Relaxed structures from a DFT study of Ga on Al's site near the interface of amorphous Al2O3 on amorphous InGaZnO4

They can include metastable forms and reference structures, such as a clean host or a free molecule. Learned potentials proposed many of the starting structures, and made any amorphous part.

A periodic cell (Al103Ga41In40O316Zn40), relaxed in HSE06:
540
Lattice="11 11 0 -11 11 0 0 0 25.6374" pbc="T T T"
O -3.423 9.457 0.219
O 7.578 9.462 0.211
O 0.263 9.902 0.23
O 0.255 20.899 0.232
Ga -2.693 3.746 0.3
Ga -2.7 14.752 0.304
In 2.585 3.95 0.489
In 2.584 14.946 0.486
O -5.302 7.19 0.642
O 5.7 7.197 0.64
Zn -4.096 11.218 0.65
Zn 6.91 11.223 0.65
Zn -7.476 11.542 0.655
Zn 3.546 11.543 0.666
In -1.594 9.066 1.048
In -1.598 20.064 1.046
O -2.018 5.321 1.074
In -0.046 6.124 1.143
In -7.426 7.514 1.064
In 3.578 7.518 1.061
O 1.388 7.702 1.11
Ga -5.313 16.311 1.064
O -2.018 16.324 1.078
Ga 5.686 16.305 1.066
In -0.046 17.128 1.145
O 1.385 18.706 1.111
O -5.168 14.215 1.167
O 5.837 14.217 1.169
O 3.836 5.398 1.277
O 3.834 16.394 1.28
O -1.919 2.678 1.611
Zn -0.007 2.874 1.613
O -7.666 9.807 1.577
O 3.339 9.804 1.578
O -7.954 13.203 1.631
O 3.057 13.206 1.635
O -1.922 13.681 1.611
Zn -0.012 13.881 1.617
O 0.382 0.943 1.72
O 0.385 11.951 1.724
Zn -9.544 9.639 1.822
Zn 1.462 9.635 1.821
O 0.92 4.465 2.18
O 0.918 15.468 2.183
O -5.188 11.278 2.32
O 5.807 11.282 2.316
O -1.342 7.524 2.517
O -2.191 10.552 2.486
O 8.803 10.551 2.485
O -1.341 18.526 2.516
Ga -5.184 13.099 2.562
Ga 5.813 13.101 2.565
O -4.622 5.563 2.855
Zn -2.559 5.79 2.928
O -4.621 16.562 2.852
Zn -2.558 16.793 2.934
O -6.709 7.699 3.07
O 4.292 7.697 3.069
Ga -0.627 11.281 3.087
Ga 10.368 11.28 3.086
Ga -8.151 13.012 3.432
Ga 2.848 13.017 3.434
Zn -2.144 2.85 3.52
O 0.414 9.713 3.488
In -6.729 9.875 3.458
In 4.272 9.874 3.459
Zn -2.144 13.85 3.522
O 0.411 20.715 3.492
O 1.073 6.706 3.703
O 1.071 17.709 3.704
O -3.833 13.042 3.813
O 7.166 13.042 3.813
Ga -0.248 7.962 3.946
O -6.394 13.656 3.874
O 4.605 13.658 3.88
Ga -0.25 18.965 3.948
Ga 1.357 4.862 3.964
Zn -5.997 15.665 3.978
Zn 5.001 15.668 3.981
Ga 1.356 15.866 3.966
In -3.615 10.899 4.133
In 7.382 10.902 4.133
O -8.095 11.339 4.126
O 2.905 11.34 4.12
O -1.701 4.545 4.26
Zn 2.888 7.107 4.27
In -4.987 7.326 4.287
In 6.012 7.324 4.281
O -1.698 15.543 4.264
Zn 2.888 18.109 4.27
O 1.645 2.997 4.362
O -4.974 9.382 4.403
O 6.028 9.381 4.402
O 1.645 14 4.367
O -0.885 1.444 4.486
O -0.881 12.447 4.485
O 3.218 5.17 4.561
O 3.216 16.172 4.563
O -3.11 6.901 5.011
Zn -9.391 10.171 5.04
Zn 1.613 10.17 5.033
O -3.111 17.896 5.001
O -8.03 8.822 5.131
O 2.976 8.823 5.127
O -2.25 10.071 5.509
O 8.742 10.07 5.51
Ga -5.294 13.398 5.503
Ga 5.7 13.399 5.509
O -4.823 15.199 5.523
O 6.171 15.2 5.528
Zn 0.137 2.947 5.677
O -0.373 8.107 5.737
Zn 0.132 13.959 5.679
O -0.384 19.107 5.739
O 0.861 4.906 5.884
O -4.427 11.869 5.938
O 6.57 11.872 5.941
O 0.86 15.913 5.887
In -2.754 5.006 5.954
In -2.757 16.003 5.956
O -5.95 6.836 6.12
O 5.056 6.838 6.12
In 2.792 4.035 6.374
In 2.79 15.037 6.377
In -1.228 11.54 6.493
In 9.769 11.534 6.497
In -2.343 8.228 6.57
O -6.857 13.325 6.583
O 4.135 13.322 6.588
In -2.359 19.223 6.56
Zn 0.283 6.541 6.718
O -10.186 10.73 6.731
O 0.828 10.739 6.726
Zn 0.276 17.545 6.723
In -7.131 8.298 6.935
In 3.876 8.3 6.934
O -1.261 2.595 7.04
O -1.269 13.602 7.036
Zn -8.246 11.941 7.117
Zn 2.739 11.94 7.121
O 1.5 2.531 7.19
O 1.493 13.542 7.197
O -6.844 10.394 7.298
O 4.156 10.395 7.299
Zn -5.365 5.395 7.381
O -1.605 6.307 7.366
Zn -5.365 16.402 7.388
O -1.615 17.312 7.368
O 1.734 7.7 7.613
O 1.721 18.701 7.624
In -4.622 10.821 7.672
In 6.378 10.821 7.676
O -3.563 4.43 7.784
O -3.938 8.816 7.805
O 7.058 8.813 7.807
O -3.568 15.44 7.789
Ga 0.825 9.314 7.926
Ga 0.817 20.316 7.942
O 3.992 4.499 8
O 3.992 15.495 8.005
O -2.556 11.427 8.157
O 8.443 11.421 8.162
In -2.907 13.566 8.514
In 8.095 13.556 8.517
Ga -6.578 13.726 8.559
Ga 4.416 13.718 8.562
O -0.862 9.064 8.65
O -4.91 12.895 8.655
O 6.086 12.893 8.66
O -0.857 20.077 8.703
In 0.247 3.02 8.814
In 0.249 14.031 8.822
Zn -2.437 5.511 9.011
O -6.795 8.327 9.025
O 4.204 8.329 9.027
Zn -2.445 16.528 9.018
O -7.652 12.175 9.114
O 3.339 12.169 9.117
Ga -7.105 10.222 9.192
Ga 3.891 10.223 9.192
O -5.078 6.111 9.271
O 5.925 6.118 9.281
O -9.012 9.778 9.356
O 1.981 9.774 9.355
O -0.03 1.1 9.565
O -1.556 3.793 9.639
Zn 2.258 7.593 9.578
In -4.697 8.138 9.639
In 6.302 8.145 9.649
O -0.024 12.103 9.555
O -1.558 14.803 9.637
Zn 2.256 18.597 9.585
O -5.29 10.384 9.782
O 5.707 10.383 9.787
O 1.664 3.913 10.012
In -1.625 10.937 9.993
In 9.378 10.921 10.006
O 1.657 14.92 10.031
Ga -1.012 7.912 10.147
Zn -9.319 11.524 10.139
O -2.669 7.058 10.223
Zn 1.677 11.518 10.151
O -2.667 18.069 10.243
Ga -1.009 18.926 10.205
Ga 4.709 5.306 10.377
O 0.486 6.929 10.397
O -6.481 14.449 10.373
O 4.51 14.441 10.375
Ga 4.704 16.297 10.363
O 0.494 17.945 10.432
Zn -4.853 12.239 10.553
Zn 6.145 12.238 10.56
O -2.903 12.513 10.594
O 8.096 12.5 10.597
O 3.226 6.438 10.769
O 3.227 17.431 10.765
Ga 2.868 3.042 11.184
Ga 2.859 14.044 11.194
O -1.257 9.378 11.309
O -1.261 20.387 11.367
In 1.182 5.328 11.606
In 1.192 16.348 11.638
In -1.805 2.838 11.746
O -8.817 12.437 11.71
O 2.178 12.436 11.723
In -1.805 13.861 11.742
O -7.605 9.355 11.848
O 3.39 9.374 11.863
O -5.549 5.931 12.025
O 5.445 5.942 12.038
Zn -3.451 6.266 11.969
Ga -6.764 7.518 11.982
Ga 4.228 7.528 11.992
O -5.096 8.483 11.951
O 5.9 8.489 11.967
Zn -3.45 17.288 11.991
O -5.736 12.213 12.237
O 5.264 12.219 12.244
O -0.049 3.68 12.267
O -0.067 14.731 12.277
O -2.878 4.515 12.404
Zn -6.002 10.329 12.418
Zn 5.002 10.334 12.426
O -2.89 15.528 12.406
O 2.837 4.275 12.515
O 2.839 15.276 12.526
O -0.872 1.078 12.81
O -0.862 12.109 12.796
Ga 0.95 1.283 13.054
Ga -1.204 8.935 13.106
Ga 0.958 12.286 13.079
O -2.694 7.748 13.213
O -2.695 18.764 13.249
Ga -1.205 19.962 13.182
Ga -8.706 9.102 13.33
Ga 2.29 9.125 13.346
Zn 4.352 4.905 13.44
O 0.549 8.286 13.426
Zn 4.359 15.906 13.439
O 3.265 7.364 13.523
O 3.277 18.352 13.517
O 0.547 19.288 13.461
O 0.584 5.618 13.642
Ga -5.056 13.039 13.691
Ga 5.942 13.04 13.703
O 0.601 16.635 13.693
Ga -4.305 8.432 13.76
Ga 6.689 8.44 13.785
O -3.207 13.192 13.787
O 7.792 13.182 13.794
O -9.427 10.763 13.887
O 1.539 10.763 13.933
O -5.128 14.839 14.023
O 5.879 14.844 14.028
Al 0.065 3.998 14.054
Al -3.238 4.054 14.067
O -4.741 10.181 14.069
O 6.248 10.19 14.088
Al 0.053 15.017 14.062
Al -3.247 15.065 14.069
O 1.016 2.537 14.345
O 1.017 13.564 14.347
Al 0.659 6.986 14.649
O -1.513 9.939 14.591
O 9.502 9.932 14.695
Al 0.647 18.007 14.705
O -1.547 3.818 14.849
In -1.689 12.07 14.791
In 9.308 12.057 14.809
O -1.556 14.837 14.857
O -3.517 5.573 15.049
O -3.532 16.586 15.047
O -7.849 9.244 15.097
O 3.107 9.235 15.123
O -5.241 7.6 15.22
O 5.73 7.608 15.226
Al -7.336 7.515 15.329
Al 3.648 7.511 15.334
O 4.128 5.7 15.353
O -5.676 12.443 15.371
O 5.311 12.455 15.381
O 4.138 16.703 15.355
O -0.789 7.243 15.6
Al -9.013 10.461 15.615
Al 1.95 10.445 15.675
Al -4.802 10.927 15.667
Al 6.179 10.936 15.686
O -0.781 18.252 15.688
O 3.084 3.411 15.846
Al -5.16 5.682 15.822
O 1.979 6.776 15.75
Al -5.172 16.683 15.829
O 1.998 17.792 15.772
O 3.078 14.416 15.858
Al -1.164 8.976 16.047
Al 1.419 2.535 16.09
O 0.68 4.274 16.11
Al 2.461 5.055 16.098
Al -2.344 6.492 16.053
Al 1.407 13.538 16.098
Al 2.462 16.062 16.104
Al -2.356 17.497 16.062
O -3.167 11.314 16.221
O 7.811 11.337 16.234
O 0.676 15.277 16.154
Al -1.154 19.987 16.207
O -8.738 12.011 16.308
O 2.242 12.012 16.323
O 0.544 20.662 16.336
O -2.798 8.243 16.371
O 8.168 8.232 16.378
O 0.46 9.674 16.385
O -0.472 12.881 16.45
Al -6.393 13.757 16.408
Al 4.599 13.766 16.424
O -0.457 1.881 16.475
Al -1.162 3.588 16.666
Al -1.177 14.578 16.675
O -5.442 9.748 16.794
O 5.524 9.754 16.803
O -5.246 15.091 16.766
O 5.754 15.101 16.782
Al -4.476 8.209 16.931
Al 6.491 8.208 16.931
O -2.052 5.157 17.204
O -2.925 13.802 17.245
O 8.088 13.831 17.242
O -2.089 16.142 17.208
O -7.014 7.676 17.297
O 3.955 7.67 17.3
O -4.335 6.381 17.365
O -4.383 17.38 17.373
Al -3.708 4.345 17.617
Al -3.722 15.312 17.623
O -8.219 10.199 17.706
O 2.721 10.171 17.698
Al -3.096 12.148 17.776
Al 7.889 12.181 17.778
O 2.526 5.219 17.868
Al -6.777 9.319 17.852
Al 4.182 9.315 17.85
O -6.684 12.941 17.93
O 4.293 12.939 17.937
O 2.535 16.228 17.875
Al 1.049 20.617 18.031
O 1.552 2.582 18.064
Al 0.976 9.589 18.096
Al -8.338 12.072 18.138
O 1.533 13.579 18.078
Al 2.632 12.06 18.153
Al 2.728 6.883 18.34
Al 2.752 17.894 18.332
O -0.874 20.155 18.369
O -0.664 3.525 18.498
O -0.697 14.502 18.508
Al -0.105 1.798 18.621
Al 1.152 4.313 18.633
O 1.373 7.956 18.572
O -0.807 9.098 18.584
O 6.484 11.546 18.649
Al 1.151 15.309 18.613
O 1.417 19.002 18.56
O -4.265 8.489 18.715
O 6.697 8.484 18.715
O -4.507 11.531 18.654
O 9.32 11.847 18.749
Al -0.114 12.794 18.663
O -10.135 11.2 18.816
O 0.867 11.21 18.846
O -1.673 11.812 18.757
O 0.124 5.758 18.904
O 0.097 16.726 18.866
Al -3.848 17.769 19.139
Al -1.536 5.056 19.21
Al -3.792 6.781 19.151
Al -1.562 16.039 19.215
O -3.532 4.749 19.332
O -2.056 6.837 19.337
Al -0.305 7.445 19.286
O -3.563 15.728 19.335
O -2.12 17.814 19.348
Ga -0.332 18.474 19.264
Al -5.872 12.511 19.473
Al 5.116 12.515 19.474
O -6.44 9.349 19.639
O 4.535 9.357 19.636
Al 9.478 10.319 19.598
Al -1.518 10.307 19.664
Al -4.615 9.963 19.796
Al 6.372 9.967 19.784
O -7.654 11.898 19.884
O 3.339 11.893 19.891
O 3.466 17.749 19.948
O 3.452 6.745 19.952
O 1.872 4.245 20.344
O 1.868 15.255 20.337
O 0.452 1.906 20.432
O -5.047 6.389 20.355
O 5.928 6.381 20.367
O -3.006 10.172 20.512
O 8.002 10.155 20.472
O 0.446 12.918 20.461
O -5.019 13.797 20.466
O 5.987 13.808 20.453
Al -6.149 7.766 20.743
Al 4.836 7.771 20.738
Al -10.025 11.19 20.694
Al 0.966 11.203 20.731
Al -4.858 15.617 20.796
Al 6.157 15.626 20.787
O -1.231 4.709 20.94
O -8.919 9.762 20.854
O 2.059 9.763 20.859
Al -7.237 10.482 20.938
Al 3.747 10.475 20.944
O -5.431 11.351 20.883
O 5.573 11.358 20.878
O -1.234 15.707 20.945
O 0.104 7.479 21.012
Al 2.952 16.476 21.048
O -0.544 21.321 21.024
Al 2.945 5.474 21.058
O -0.565 10.381 21.097
O 0.107 18.48 21.05
O 6.196 8.792 21.443
Al 1.291 2.995 21.463
O -4.795 8.781 21.457
Al 1.304 14.01 21.47
O 4.364 4.563 21.644
O 4.375 15.572 21.633
Al 0.056 5.779 21.804
Al 1.659 8.172 21.774
Al -4.405 12.659 21.821
Al 6.599 12.668 21.809
Al 0.063 16.767 21.819
Al 1.683 19.173 21.781
O -7.38 8.236 22.011
O 3.61 8.246 22.006
Al -3.409 9.618 22.137
Al 7.595 9.618 22.107
O 1.821 6.279 22.153
O 8.262 13.343 22.241
O 1.834 17.278 22.152
O -3.812 4.851 22.303
O -2.744 13.343 22.252
O -3.82 15.85 22.307
Al -2.125 4.197 22.387
Al -2.135 15.199 22.391
O -10.026 11.461 22.506
O 0.994 11.468 22.544
O -8.325 13.444 22.498
O 2.689 13.457 22.499
O 0.43 3.967 22.627
O 0.444 14.982 22.635
O -7.144 10.933 22.75
O 3.863 10.939 22.75
Al -0.398 21.224 22.836
Al -0.397 10.24 22.878
Al -6.869 14.35 22.912
Al 4.145 14.364 22.909
O -1.945 9.073 22.991
O 9.06 9.068 22.959
O -4.015 11.102 23.005
O 7 11.103 22.989
O -1.213 5.935 23.083
O -5.401 13.383 23.128
O 5.608 13.39 23.122
O -1.216 16.927 23.09
O 0.76 8.855 23.275
Al -8.557 11.836 23.287
Al 2.465 11.855 23.306
O 0.771 19.862 23.272
O -5.961 6.446 23.61
O 5.034 6.457 23.607
Al -6.849 7.908 23.636
Al 4.147 7.92 23.63
Al -4.416 5.753 23.711
Al -5.659 10.834 23.721
Al 5.355 10.84 23.712
Al -4.423 16.759 23.711
Al -1.719 18.458 23.746
Al -1.716 7.458 23.755
Al -2.304 12.723 23.868
Al 8.694 12.713 23.856
O -1.692 3.537 24.194
O -3.413 7.157 24.187
O -5.636 9.129 24.239
O 5.366 9.136 24.232
O -1.015 11.527 24.182
O 9.983 11.514 24.157
O -1.69 14.537 24.199
O -3.416 18.165 24.178
Al 0.096 3.911 24.319
Al 0.097 14.921 24.324
O -6.945 14.467 24.677
O 4.062 14.471 24.676
O 2.831 8.054 24.76
O 2.83 19.046 24.761
O -8.878 11.514 24.945
Al 1.041 8.391 25.007
O 2.139 11.529 24.963
Al -5.294 13.635 25.02
Al 5.715 13.642 25.017
Al 1.039 19.394 25.005
O -4.305 4.607 25.103
O -4.306 15.618 25.107
O 0.998 5.108 25.215
O -0.732 7.655 25.222
Al -4.444 8.212 25.183
Al 6.556 8.218 25.176
O -5.816 11.803 25.215
O 5.194 11.808 25.208
O -3.505 12.954 25.175
O 7.502 12.951 25.171
O 1 16.118 25.218
O -0.734 18.658 25.212
O 0.555 2.547 25.324
O 0.568 13.56 25.329
Al 0.416 0.724 25.482
Al 0.431 11.734 25.493
